Relaxed structures from a DFT study of the ligand transfer F* + AlCl(CH3)2 → Cl* + AlF(CH3)2, which hands Cl to the added Al atom (originally bonded to 5 F) on α-AlF3(01-12) with one added AlF3 unit

They can include metastable forms and reference structures, such as a clean host or a free molecule. Learned potentials proposed many of the starting structures, and made any amorphous part.

A slab (49 Al and 147 F atoms), relaxed in r2SCAN+rVV10 with the first 56 atoms held:
196
Lattice="13.872 0 0 0.5614 13.8607 0 0 0 30" pbc="T T F"
F 6.68 0.451 6
F 13.616 0.451 6.001
F 3.353 3.916 6
F 10.285 3.914 6.001
F 6.958 7.379 6.001
F 13.898 7.383 6
F 3.633 10.847 6
F 10.57 10.849 6
F 1.965 0.369 7.363
F 8.901 0.369 7.363
F 3.991 1.794 7.396
F 10.927 1.794 7.397
F 5.574 3.834 7.363
F 12.509 3.834 7.362
F 0.663 5.26 7.395
F 7.6 5.259 7.396
F 2.246 7.3 7.363
F 9.181 7.299 7.362
F 4.272 8.725 7.396
F 11.207 8.725 7.395
F 5.854 10.765 7.363
F 12.791 10.765 7.363
F 0.944 12.19 7.396
F 7.88 12.19 7.396
Al 0.153 0.141 7.579
Al 7.089 0.141 7.579
Al 3.762 3.606 7.579
Al 10.697 3.606 7.58
Al 0.434 7.072 7.579
Al 7.37 7.071 7.579
Al 4.042 10.536 7.579
Al 10.978 10.537 7.579
Al 3.605 0.18 7.966
Al 10.541 0.18 7.967
Al 0.277 3.646 7.966
Al 7.214 3.645 7.967
Al 3.886 7.111 7.966
Al 10.822 7.111 7.965
Al 0.559 10.576 7.966
Al 7.494 10.576 7.966
F 6.93 1.913 8.076
F 13.866 1.913 8.076
F 2.002 3.298 8.083
F 8.938 3.297 8.086
F 3.603 5.378 8.076
F 10.539 5.378 8.075
F 5.611 6.763 8.085
F 12.546 6.763 8.082
F 7.211 8.843 8.075
F 14.147 8.843 8.077
F 2.283 10.227 8.084
F 9.219 10.228 8.083
F 3.883 12.308 8.076
F 10.819 12.308 8.077
F 5.891 13.693 8.084
F 12.827 13.693 8.084
F 11.035 3.354 9.428
F 0.813 6.845 9.405
F 7.741 6.805 9.428
F 4.416 10.25 9.419
F 11.349 10.276 9.43
F 8.043 13.734 9.424
F 4.09 3.346 9.457
F 1.082 13.784 9.461
F 3.293 0.619 9.603
F 10.252 0.603 9.624
F 13.888 4.012 9.612
F 6.955 4.062 9.626
F 3.563 7.527 9.613
F 10.498 7.538 9.611
F 7.182 10.992 9.619
F 14.119 10.95 9.625
F 5.477 0.588 10.846
F 4.564 12.383 10.831
F 12.409 0.615 10.941
F 7.654 2.008 10.91
F 4.264 5.462 10.88
F 11.199 5.493 10.896
F 5.722 7.515 10.872
F 12.653 7.59 10.886
F 7.868 8.941 10.901
F 2.404 10.966 10.892
F 9.338 11 10.893
F 11.503 12.415 10.892
F 9.075 4.091 10.988
F 0.947 8.934 10.968
Al 7.225 0.273 11.143
F 0.687 2.021 11.1
F 2.123 4.052 11.084
Al 0.531 7.212 11.129
Al 7.468 7.197 11.147
Al 4.155 10.652 11.135
Al 11.093 10.681 11.15
Al 0.285 0.252 11.224
Al 3.906 3.72 11.213
Al 10.813 3.744 11.16
Al 3.761 0.253 11.303
Al 4.006 7.185 11.344
Al 10.94 7.228 11.346
Al 10.691 0.286 11.369
Al 7.359 3.734 11.386
Al 0.371 3.775 11.351
F 13.94 5.54 11.429
Al 0.688 10.662 11.381
Al 7.625 10.672 11.359
F 12.508 3.369 11.508
F 3.515 2.001 11.641
F 10.403 2.047 11.633
F 5.636 3.348 11.554
F 7.08 5.498 11.627
F 2.247 6.858 11.592
F 9.187 6.888 11.611
F 3.768 8.955 11.613
F 10.675 8.988 11.615
F 5.871 10.346 11.618
F 12.802 10.337 11.633
F 7.38 12.436 11.62
F 14.304 12.398 11.579
F 2.587 13.764 11.587
F 9.497 13.799 11.62
F 6.894 0.732 12.889
F 3.848 4.182 12.944
F 10.696 4.207 12.944
F 14.094 7.485 12.925
F 7.14 7.648 12.888
F 3.845 11.126 12.877
F 10.79 11.158 12.891
F 13.888 0.482 12.977
F 4.79 13.741 12.99
F 11.075 0.01 13.089
F 7.689 3.485 13.132
F 0.373 3.932 13.113
F 4.396 6.918 13.058
F 11.317 6.965 13.064
F 1.067 10.423 13.118
F 8.001 10.396 13.087
F 2.198 0.627 14.241
F 4.323 2.034 14.302
F 2.336 7.478 14.341
F 9.061 0.624 14.401
F 11.239 2.169 14.392
F 9.275 7.589 14.382
F 4.503 9.034 14.389
F 11.45 9.097 14.392
F 5.981 10.997 14.443
F 8.135 12.528 14.425
Al 7.324 0.404 14.534
F 2.22 3.42 14.476
F 7.839 5.601 14.505
Al 7.535 7.334 14.542
Al 4.241 10.768 14.523
Al 11.188 10.836 14.544
F 12.937 11.033 14.486
Al 10.922 3.885 14.634
Al 0.611 7.311 14.603
F 1.275 12.502 14.607
Al 3.917 0.331 14.724
Al 0.441 0.391 14.734
F 13.927 2.127 14.671
Al 3.976 3.777 14.701
F 5.726 4.045 14.658
Al 10.845 0.416 14.916
Al 0.532 3.799 14.902
Al 4.099 7.27 14.882
Al 11.024 7.367 14.887
Al 7.756 10.776 14.928
Al 7.486 3.839 15.013
F 0.872 5.583 15.026
Al 0.828 10.777 14.988
F 5.67 0.067 15.12
F 9.294 3.523 15.116
F 12.624 4.124 15.145
F 3.747 5.496 15.099
F 10.695 5.573 15.097
F 5.903 7.004 15.109
F 12.817 7.039 15.096
F 0.524 8.958 15.148
F 2.64 10.454 15.147
F 9.556 10.494 15.111
F 4.131 12.451 15.114
F 12.61 0.08 15.165
F 7.198 2.019 15.195
F 7.425 8.979 15.157
F 11.057 12.476 15.157
F 1.071 0.818 16.405
F 3.502 0.829 16.383
F 3.587 3.25 16.408
F 3.751 7.722 16.446
F 10.502 0.896 16.473
F 10.736 7.787 16.471
F 7.459 11.21 16.505
F 1.044 3.364 16.575
F 7.342 4.225 16.621
F 0.522 11.069 16.593
Al 2.3 2.064 16.987
F 2.338 2.022 18.612

A slab (50 Al, 2 C, 1 Cl, 147 F and 6 H atoms), relaxed in r2SCAN+rVV10 with the first 56 atoms held:
206
Lattice="13.872 0 0 0.5614 13.8607 0 0 0 30" pbc="T T F"
F 6.68 0.451 6
F 13.616 0.451 6.001
F 3.353 3.916 6
F 10.285 3.914 6.001
F 6.958 7.379 6.001
F 13.898 7.383 6
F 3.633 10.847 6
F 10.57 10.849 6
F 1.965 0.369 7.363
F 8.901 0.369 7.363
F 3.991 1.794 7.396
F 10.927 1.794 7.397
F 5.574 3.834 7.363
F 12.509 3.834 7.362
F 0.663 5.26 7.395
F 7.6 5.259 7.396
F 2.246 7.3 7.363
F 9.181 7.299 7.362
F 4.272 8.725 7.396
F 11.207 8.725 7.395
F 5.854 10.765 7.363
F 12.791 10.765 7.363
F 0.944 12.19 7.396
F 7.88 12.19 7.396
Al 0.153 0.141 7.579
Al 7.089 0.141 7.579
Al 3.762 3.606 7.579
Al 10.697 3.606 7.58
Al 0.434 7.072 7.579
Al 7.37 7.071 7.579
Al 4.042 10.536 7.579
Al 10.978 10.537 7.579
Al 3.605 0.18 7.966
Al 10.541 0.18 7.967
Al 0.277 3.646 7.966
Al 7.214 3.645 7.967
Al 3.886 7.111 7.966
Al 10.822 7.111 7.965
Al 0.559 10.576 7.966
Al 7.494 10.576 7.966
F 6.93 1.913 8.076
F 13.866 1.913 8.076
F 2.002 3.298 8.083
F 8.938 3.297 8.086
F 3.603 5.378 8.076
F 10.539 5.378 8.075
F 5.611 6.763 8.085
F 12.546 6.763 8.082
F 7.211 8.843 8.075
F 14.147 8.843 8.077
F 2.283 10.227 8.084
F 9.219 10.228 8.083
F 3.883 12.308 8.076
F 10.819 12.308 8.077
F 5.891 13.693 8.084
F 12.827 13.693 8.084
F 4.112 3.343 9.442
F 0.811 6.841 9.408
F 7.741 6.811 9.427
F 4.417 10.254 9.42
F 11.35 10.272 9.427
F 8.043 13.734 9.425
F 11.024 3.371 9.474
F 1.082 13.766 9.451
F 3.293 0.619 9.603
F 10.24 0.607 9.619
F 13.845 4.035 9.597
F 6.967 4.07 9.625
F 3.561 7.532 9.612
F 10.503 7.519 9.618
F 7.179 10.999 9.617
F 14.116 10.956 9.624
F 4.564 12.39 10.834
F 5.477 0.595 10.856
F 12.406 0.603 10.93
F 7.647 2.01 10.907
F 4.269 5.471 10.883
F 5.719 7.529 10.867
F 12.652 7.582 10.887
F 7.866 8.95 10.897
F 2.404 10.972 10.89
F 9.337 11.003 10.892
F 11.499 12.412 10.881
F 0.691 2.01 11.024
F 2.135 4.057 10.962
F 9.079 4.083 11.047
F 11.198 5.484 10.965
F 0.944 8.936 10.961
Al 7.225 0.278 11.142
Al 0.529 7.209 11.131
Al 7.466 7.205 11.145
Al 4.154 10.659 11.134
Al 11.091 10.676 11.142
Al 0.287 0.254 11.207
Al 3.898 3.727 11.194
Al 3.759 0.261 11.303
Al 10.688 0.281 11.344
Al 10.824 3.739 11.254
Al 0.391 3.769 11.304
Al 4.006 7.193 11.342
Al 7.351 3.743 11.382
Al 10.939 7.222 11.36
Al 0.689 10.664 11.376
Al 7.623 10.677 11.356
F 5.621 3.361 11.544
F 13.953 5.535 11.454
F 3.504 2.007 11.634
F 12.539 3.369 11.556
F 7.072 5.511 11.622
F 2.248 6.864 11.596
F 9.18 6.901 11.619
F 3.765 8.964 11.614
F 10.675 8.989 11.612
F 12.801 10.341 11.632
F 5.869 10.354 11.621
F 7.379 12.442 11.621
F 14.305 12.402 11.584
F 2.584 13.765 11.588
F 9.498 13.797 11.623
F 10.416 2.021 11.656
F 6.92 0.736 12.897
F 3.791 4.173 12.934
F 14.092 7.512 12.92
F 7.132 7.671 12.884
F 3.846 11.138 12.879
F 10.788 11.163 12.884
F 13.879 0.512 12.961
F 0.606 3.844 13.026
F 10.709 4.113 13.046
F 4.792 13.755 12.991
F 7.619 3.481 13.119
F 4.399 6.933 13.056
F 11.321 6.983 13.074
F 1.073 10.43 13.113
F 7.995 10.407 13.087
F 11.624 13.843 13.078
F 2.196 0.647 14.219
F 4.359 2.045 14.308
F 2.343 7.535 14.334
F 9.27 7.627 14.386
F 4.507 9.056 14.397
F 11.472 9.093 14.382
F 8.14 12.54 14.412
Al 7.303 0.41 14.548
F 9.068 0.617 14.532
F 11.21 2.099 14.508
F 2.251 3.33 14.542
F 7.828 5.624 14.481
Al 7.535 7.354 14.535
Al 4.239 10.788 14.525
Al 11.194 10.813 14.526
F 5.979 11.024 14.465
F 12.937 11.049 14.463
F 5.711 4.09 14.645
Al 0.617 7.328 14.593
F 1.273 12.525 14.584
Al 0.447 0.418 14.713
Al 3.911 0.352 14.722
F 13.886 2.145 14.668
Al 3.978 3.789 14.701
Al 0.552 3.816 14.825
Al 10.936 3.869 14.842
F 12.704 4.26 14.759
Al 10.866 0.369 14.852
F 0.937 5.596 14.945
Al 4.096 7.286 14.876
Al 11.027 7.359 14.893
Al 7.758 10.787 14.925
F 9.219 3.494 15.01
Al 7.469 3.862 14.979
Al 0.829 10.794 14.973
F 5.659 0.054 15.131
F 3.723 5.512 15.075
F 10.652 5.612 15.089
F 5.9 7.023 15.107
F 12.836 7.043 15.113
F 0.519 8.979 15.148
F 9.563 10.496 15.099
F 4.116 12.474 15.115
F 12.609 0.068 15.17
F 7.156 2.024 15.193
F 7.413 9 15.161
F 2.636 10.475 15.152
F 11.064 12.462 15.154
F 1.06 0.856 16.383
F 3.48 0.876 16.367
F 3.615 3.297 16.435
F 3.751 7.722 16.447
F 1.01 3.419 16.541
F 10.752 7.832 16.467
F 7.505 11.248 16.505
F 10.554 0.688 16.557
F 7.335 4.237 16.597
F 0.501 11.111 16.573
Al 2.28 2.135 16.954
Cl 11.285 3.605 17.129
H 8.157 2.432 17.968
Al 10.585 1.627 18.119
H 12.939 0.703 18.435
H 8.244 0.773 18.585
C 8.721 1.759 18.619
F 2.288 2.071 18.581
C 12.128 1.004 19.105
H 8.59 2.129 19.638
H 11.894 0.138 19.731
H 12.535 1.773 19.766

A slab (50 Al, 2 C, 1 Cl, 147 F and 6 H atoms), relaxed in r2SCAN+rVV10 with the first 56 atoms held:
206
Lattice="13.872 0 0 0.5614 13.8607 0 0 0 30" pbc="T T F"
F 6.68 0.451 6
F 13.616 0.451 6.001
F 3.353 3.916 6
F 10.285 3.914 6.001
F 6.958 7.379 6.001
F 13.898 7.383 6
F 3.633 10.847 6
F 10.57 10.849 6
F 1.965 0.369 7.363
F 8.901 0.369 7.363
F 3.991 1.794 7.396
F 10.927 1.794 7.397
F 5.574 3.834 7.363
F 12.509 3.834 7.362
F 0.663 5.26 7.395
F 7.6 5.259 7.396
F 2.246 7.3 7.363
F 9.181 7.299 7.362
F 4.272 8.725 7.396
F 11.207 8.725 7.395
F 5.854 10.765 7.363
F 12.791 10.765 7.363
F 0.944 12.19 7.396
F 7.88 12.19 7.396
Al 0.153 0.141 7.579
Al 7.089 0.141 7.579
Al 3.762 3.606 7.579
Al 10.697 3.606 7.58
Al 0.434 7.072 7.579
Al 7.37 7.071 7.579
Al 4.042 10.536 7.579
Al 10.978 10.537 7.579
Al 3.605 0.18 7.966
Al 10.541 0.18 7.967
Al 0.277 3.646 7.966
Al 7.214 3.645 7.967
Al 3.886 7.111 7.966
Al 10.822 7.111 7.965
Al 0.559 10.576 7.966
Al 7.494 10.576 7.966
F 6.93 1.913 8.076
F 13.866 1.913 8.076
F 2.002 3.298 8.083
F 8.938 3.297 8.086
F 3.603 5.378 8.076
F 10.539 5.378 8.075
F 5.611 6.763 8.085
F 12.546 6.763 8.082
F 7.211 8.843 8.075
F 14.147 8.843 8.077
F 2.283 10.227 8.084
F 9.219 10.228 8.083
F 3.883 12.308 8.076
F 10.819 12.308 8.077
F 5.891 13.693 8.084
F 12.827 13.693 8.084
F 11.036 3.35 9.427
F 0.815 6.843 9.401
F 4.414 10.253 9.419
F 11.351 10.277 9.429
F 8.044 13.728 9.417
F 4.085 3.346 9.456
F 7.719 6.822 9.47
F 1.082 13.785 9.462
F 3.288 0.623 9.602
F 10.25 0.604 9.625
F 13.894 4.015 9.613
F 6.947 4.073 9.615
F 3.586 7.53 9.616
F 10.5 7.536 9.61
F 7.179 10.977 9.621
F 14.114 10.958 9.623
F 5.474 0.592 10.841
F 4.558 12.388 10.829
F 12.407 0.617 10.942
F 7.655 2.001 10.88
F 4.266 5.46 10.883
F 11.211 5.485 10.894
F 12.656 7.591 10.875
F 2.398 10.973 10.887
F 9.336 11 10.882
F 11.5 12.417 10.895
F 9.076 4.081 10.991
F 5.731 7.517 10.95
F 0.946 8.94 10.957
F 7.864 8.932 10.966
Al 7.222 0.269 11.132
F 0.691 2.023 11.098
F 2.128 4.055 11.103
Al 0.531 7.217 11.121
Al 4.15 10.655 11.134
Al 11.087 10.679 11.148
Al 0.283 0.255 11.224
Al 3.909 3.721 11.21
Al 10.818 3.742 11.16
Al 7.476 7.188 11.239
Al 3.758 0.255 11.3
Al 7.354 3.725 11.346
Al 4.007 7.19 11.349
Al 10.945 7.225 11.342
Al 10.69 0.286 11.369
Al 0.372 3.778 11.351
F 13.941 5.543 11.433
Al 0.684 10.666 11.377
Al 7.622 10.67 11.361
F 5.637 3.329 11.534
F 12.513 3.363 11.507
F 3.512 2.003 11.645
F 10.404 2.046 11.636
F 7.079 5.465 11.644
F 2.244 6.858 11.576
F 9.209 6.861 11.614
F 3.757 8.961 11.613
F 10.676 8.987 11.612
F 12.799 10.341 11.631
F 5.863 10.358 11.622
F 7.374 12.442 11.608
F 14.301 12.404 11.583
F 2.584 13.768 11.592
F 9.493 13.803 11.622
F 6.89 0.744 12.88
F 10.705 4.191 12.95
F 14.107 7.501 12.912
F 3.827 11.136 12.873
F 10.787 11.164 12.888
F 13.882 0.495 12.979
F 3.888 4.173 12.952
F 7.224 7.547 13.004
F 4.789 13.748 12.99
F 11.072 0.02 13.094
F 7.66 3.418 13.098
F 0.373 3.928 13.113
F 4.351 6.915 13.058
F 11.339 6.966 13.053
F 1.056 10.426 13.117
F 8.016 10.44 13.076
F 2.195 0.641 14.245
F 4.335 2.038 14.312
F 2.334 7.501 14.345
F 9.056 0.65 14.4
F 11.247 2.174 14.426
F 9.314 7.602 14.401
F 4.504 9.048 14.402
F 11.464 9.106 14.38
F 5.967 11.055 14.411
F 8.153 12.538 14.409
Al 7.322 0.395 14.516
F 2.222 3.403 14.47
F 7.835 5.513 14.488
Al 4.238 10.778 14.514
Al 11.179 10.838 14.541
F 12.93 11.05 14.5
Al 10.936 3.892 14.647
Al 0.616 7.317 14.591
F 1.269 12.51 14.601
Al 3.913 0.331 14.721
Al 0.435 0.395 14.733
F 13.923 2.133 14.684
Al 3.964 3.777 14.705
F 5.733 4.036 14.758
Al 7.583 7.296 14.777
Al 10.84 0.416 14.92
Al 0.536 3.807 14.9
Al 7.499 3.798 14.887
Al 4.096 7.275 14.875
Al 11.04 7.378 14.874
Al 7.743 10.785 14.904
F 0.896 5.583 15.015
Al 0.823 10.78 14.986
F 5.673 0.07 15.117
F 9.279 3.5 15.071
F 12.635 4.143 15.15
F 3.721 5.486 15.096
F 10.68 5.576 15.068
F 5.851 6.955 15.051
F 12.832 7.01 15.056
F 0.509 8.962 15.15
F 7.362 9.042 15.067
F 2.634 10.461 15.14
F 9.553 10.494 15.115
F 4.113 12.462 15.119
F 12.604 0.086 15.177
F 7.193 2.019 15.198
F 11.042 12.483 15.154
F 1.068 0.817 16.411
F 3.504 0.834 16.384
F 3.588 3.252 16.415
F 3.743 7.702 16.449
F 10.474 0.891 16.48
F 10.891 7.782 16.483
F 7.449 11.247 16.479
F 1.051 3.37 16.575
F 7.414 4.11 16.627
F 0.532 11.079 16.594
Al 2.294 2.062 16.983
Cl 7.968 7.067 17.058
H 10.238 3.444 17.486
H 10.756 5.164 17.459
C 10.114 4.431 17.952
Al 8.241 4.989 17.996
F 2.349 2.026 18.61
H 10.503 4.32 18.968
H 6.02 5.134 19.23
C 7.053 4.919 19.515
H 7.064 3.939 19.999
H 7.33 5.651 20.278

A slab (50 Al, 2 C, 1 Cl, 147 F and 6 H atoms), relaxed in r2SCAN+rVV10 with the first 56 atoms held:
206
Lattice="13.872 0 0 0.5614 13.8607 0 0 0 30" pbc="T T F"
F 6.68 0.451 6
F 13.616 0.451 6.001
F 3.353 3.916 6
F 10.285 3.914 6.001
F 6.958 7.379 6.001
F 13.898 7.383 6
F 3.633 10.847 6
F 10.57 10.849 6
F 1.965 0.369 7.363
F 8.901 0.369 7.363
F 3.991 1.794 7.396
F 10.927 1.794 7.397
F 5.574 3.834 7.363
F 12.509 3.834 7.362
F 0.663 5.26 7.395
F 7.6 5.259 7.396
F 2.246 7.3 7.363
F 9.181 7.299 7.362
F 4.272 8.725 7.396
F 11.207 8.725 7.395
F 5.854 10.765 7.363
F 12.791 10.765 7.363
F 0.944 12.19 7.396
F 7.88 12.19 7.396
Al 0.153 0.141 7.579
Al 7.089 0.141 7.579
Al 3.762 3.606 7.579
Al 10.697 3.606 7.58
Al 0.434 7.072 7.579
Al 7.37 7.071 7.579
Al 4.042 10.536 7.579
Al 10.978 10.537 7.579
Al 3.605 0.18 7.966
Al 10.541 0.18 7.967
Al 0.277 3.646 7.966
Al 7.214 3.645 7.967
Al 3.886 7.111 7.966
Al 10.822 7.111 7.965
Al 0.559 10.576 7.966
Al 7.494 10.576 7.966
F 6.93 1.913 8.076
F 13.866 1.913 8.076
F 2.002 3.298 8.083
F 8.938 3.297 8.086
F 3.603 5.378 8.076
F 10.539 5.378 8.075
F 5.611 6.763 8.085
F 12.546 6.763 8.082
F 7.211 8.843 8.075
F 14.147 8.843 8.077
F 2.283 10.227 8.084
F 9.219 10.228 8.083
F 3.883 12.308 8.076
F 10.819 12.308 8.077
F 5.891 13.693 8.084
F 12.827 13.693 8.084
F 11.034 3.354 9.428
F 0.81 6.846 9.405
F 7.743 6.8 9.425
F 11.354 10.274 9.423
F 8.047 13.731 9.421
F 4.093 3.343 9.451
F 4.396 10.271 9.462
F 1.079 13.786 9.46
F 3.291 0.605 9.604
F 10.247 0.606 9.623
F 13.879 4.014 9.61
F 6.954 4.064 9.626
F 3.563 7.524 9.614
F 10.493 7.539 9.611
F 7.175 11.006 9.609
F 14.141 10.956 9.628
F 5.479 0.583 10.836
F 12.403 0.621 10.934
F 7.651 2.007 10.911
F 4.265 5.458 10.871
F 11.195 5.495 10.896
F 5.724 7.51 10.866
F 12.648 7.592 10.884
F 7.883 8.938 10.881
F 9.342 11.004 10.865
F 4.566 12.375 10.887
F 11.499 12.418 10.89
F 9.072 4.091 10.988
F 0.945 8.936 10.964
F 2.415 10.975 10.979
Al 7.222 0.271 11.136
F 0.682 2.025 11.093
F 2.12 4.055 11.072
Al 0.53 7.216 11.129
Al 7.466 7.198 11.14
Al 11.094 10.682 11.138
Al 0.28 0.256 11.223
Al 3.903 3.719 11.204
Al 10.811 3.745 11.158
Al 4.166 10.646 11.229
Al 3.757 0.25 11.303
Al 0.369 3.779 11.347
Al 4.005 7.18 11.345
Al 10.937 7.231 11.343
Al 7.632 10.67 11.324
Al 10.69 0.29 11.365
Al 7.356 3.735 11.385
F 13.934 5.543 11.426
Al 0.689 10.667 11.386
F 12.505 3.373 11.512
F 3.511 2.003 11.626
F 10.4 2.049 11.635
F 5.635 3.349 11.553
F 7.082 5.5 11.632
F 2.243 6.851 11.591
F 9.183 6.89 11.613
F 3.77 8.935 11.631
F 10.669 8.992 11.612
F 5.905 10.321 11.621
F 12.794 10.34 11.619
F 7.392 12.43 11.624
F 14.29 12.406 11.578
F 2.579 13.772 11.591
F 9.495 13.801 11.619
F 6.892 0.722 12.887
F 3.84 4.175 12.933
F 10.691 4.209 12.943
F 14.078 7.487 12.922
F 7.136 7.669 12.884
F 10.774 11.158 12.883
F 13.869 0.501 12.972
F 3.955 11.049 12.996
F 4.801 13.781 12.98
F 11.07 0.011 13.088
F 7.686 3.477 13.131
F 0.376 3.935 13.108
F 4.405 6.893 13.052
F 11.306 6.971 13.065
F 1.014 10.415 13.115
F 8.058 10.394 13.053
F 2.181 0.675 14.223
F 4.333 2.048 14.299
F 2.324 7.49 14.315
F 9.053 0.634 14.39
F 11.23 2.171 14.406
F 9.263 7.602 14.378
F 4.53 8.992 14.395
F 11.443 9.102 14.402
F 6.063 11.041 14.447
Al 7.318 0.427 14.531
F 2.215 3.416 14.479
F 7.842 5.603 14.476
Al 7.525 7.331 14.532
Al 11.197 10.841 14.528
F 12.927 11.052 14.476
F 8.152 12.532 14.499
Al 10.917 3.89 14.631
Al 0.605 7.322 14.6
F 1.262 12.52 14.59
Al 3.898 0.348 14.701
Al 0.435 0.403 14.726
F 13.907 2.139 14.677
Al 3.972 3.782 14.692
F 5.726 4.055 14.657
Al 4.296 10.731 14.765
Al 7.785 10.758 14.824
Al 10.84 0.418 14.911
Al 0.529 3.808 14.898
Al 4.089 7.272 14.871
Al 11.017 7.366 14.885
Al 7.484 3.852 15.005
F 0.865 5.591 15.022
Al 0.826 10.785 14.973
F 5.67 0.075 15.112
F 9.29 3.524 15.114
F 12.616 4.138 15.137
F 3.738 5.492 15.068
F 10.678 5.576 15.096
F 5.912 7.003 15.13
F 12.804 7.038 15.096
F 2.579 10.424 15.068
F 9.554 10.495 15.11
F 4.1 12.508 15.055
F 12.599 0.089 15.167
F 7.195 2.032 15.205
F 0.487 8.96 15.157
F 7.432 8.999 15.153
F 11.035 12.474 15.15
F 1.067 0.829 16.399
F 3.498 0.85 16.367
F 3.587 3.266 16.406
F 3.689 7.622 16.448
F 10.47 0.868 16.474
F 10.701 7.784 16.467
F 7.582 11.162 16.527
F 1.037 3.377 16.574
F 7.355 4.255 16.612
F 0.502 11.093 16.576
Al 2.297 2.077 16.975
Cl 4.674 10.426 17.035
H 6.026 13.695 17.692
Al 6.576 11.198 18.054
C 6.398 13.073 18.508
F 2.34 2.025 18.602
H 7.318 8.819 18.613
H 7.355 13.494 18.833
C 7.223 9.757 19.167
H 5.702 13.213 19.341
H 8.207 9.985 19.587
H 6.557 9.559 20.01
